Relaxed structures: Cmc21 Si2N2O(110) on P21/c Bi2O3(010)

3 cells of Si2N2O(110) on 2 of Bi2O3(010), with [1-12] along [001]; the film is strained by +4.5% and +1.6% in the plane and −2.0% along its normal. The learned potential PET-MAD placed the film on the substrate, for up to three pairs of terminations. DFT then relaxed up to 6 Å on each side of the interface, with the rest of the substrate held and the rest of the film rigid, and the same atoms of each slab alone.

The strained slab of Cmc21 Si2N2O(110) alone (48 N, 24 O and 48 Si atoms), relaxed in r2SCAN+rVV10:
120
Lattice="2.8711 6.8692 0 -8.8677 6.8692 0 0 0 30.24" pbc="T T F"
N -4.025 4.92 6.752
N 0.845 7.21 6.752
N -6.023 9.5 6.752
Si -4.972 6.135 7.186
Si -0.103 8.425 7.187
Si -6.971 10.715 7.187
O 0.307 3.683 7.314
O -6.562 5.973 7.314
O -1.692 8.263 7.314
N -2.276 2.963 7.81
N -4.275 7.543 7.81
N -6.274 12.123 7.81
Si -3.199 4.432 8.106
Si 1.671 6.722 8.107
Si -5.197 9.011 8.107
Si -0.638 2.826 8.384
Si -2.637 7.405 8.384
Si -4.636 11.985 8.384
N -0.145 1.178 8.683
N -2.144 5.757 8.683
N -4.143 10.337 8.683
O -4.291 3.998 9.284
O 0.579 6.288 9.285
O -6.29 8.577 9.285
Si -0.775 5.495 9.749
Si -7.643 7.785 9.749
Si -2.773 10.075 9.749
N -0.51 3.763 9.837
N -7.379 6.052 9.836
N -2.509 8.342 9.836
N -1.207 6.187 11.276
N -8.076 8.477 11.276
N -3.206 10.767 11.276
Si -0.26 2.984 11.367
Si -2.259 7.563 11.367
Si -4.258 12.142 11.367
O -1.716 2.49 11.915
O -3.714 7.07 11.915
O -5.713 11.649 11.915
N 0.471 4.195 12.392
N -6.397 6.485 12.392
N -1.528 8.774 12.392
Si -0.441 5.649 12.731
Si -7.31 7.938 12.731
Si -2.44 10.228 12.731
Si -4.758 6.36 12.956
Si 0.112 8.65 12.956
Si -6.757 10.939 12.956
N -4.321 4.695 13.281
N 0.549 6.984 13.281
N -6.32 9.274 13.281
O -1.638 5.279 13.785
O -8.507 7.569 13.785
O -3.637 9.858 13.785
Si -2.946 4.45 14.326
Si 1.924 6.74 14.326
Si -4.945 9.029 14.326
N -2.659 2.732 14.412
N -4.657 7.311 14.412
N -6.656 11.89 14.412
N -3.376 5.158 15.846
N 1.493 7.447 15.846
N -5.375 9.737 15.846
Si -2.429 1.959 15.939
Si -4.428 6.538 15.939
Si -6.427 11.118 15.939
O 0.98 3.758 16.49
O -5.889 6.048 16.49
O -1.019 8.337 16.49
N -1.703 3.173 16.968
N -3.702 7.752 16.968
N -5.701 12.332 16.968
Si -2.615 4.626 17.306
Si 2.255 6.916 17.306
Si -4.614 9.206 17.306
Si -0.064 3.048 17.531
Si -2.063 7.627 17.531
Si -4.062 12.207 17.531
N 0.373 1.382 17.856
N -1.626 5.962 17.856
N -3.624 10.541 17.856
O -3.813 4.257 18.361
O 1.057 6.546 18.361
O -5.812 8.836 18.361
Si -0.242 5.709 18.895
Si -7.111 7.999 18.895
Si -2.241 10.289 18.895
N 0.055 3.998 18.983
N -6.814 6.288 18.983
N -1.944 8.577 18.983
N -0.656 6.412 20.423
N -7.525 8.701 20.423
N -2.655 10.991 20.423
Si 0.266 3.202 20.506
Si -6.603 5.492 20.506
Si -1.733 7.782 20.506
O -1.208 2.657 20.96
O -3.207 7.236 20.96
O -5.205 11.816 20.96
N 0.983 4.407 21.563
N -5.886 6.697 21.563
N -1.016 8.986 21.563
Si 0.115 5.888 21.875
Si -6.754 8.177 21.875
Si -1.884 10.467 21.875
Si -2.214 2.042 22.139
Si -4.213 6.622 22.139
Si -6.211 11.201 22.139
N -3.765 4.942 22.414
N 1.105 7.231 22.414
N -5.764 9.521 22.414
Si -2.257 4.52 23.048
O -1.127 5.657 22.959
Si 2.613 6.809 23.048
O -7.996 7.947 22.959
Si -4.256 9.099 23.048
O -3.126 10.236 22.959
N -2.007 2.999 23.489
N -4.005 7.578 23.489
N -6.004 12.158 23.489
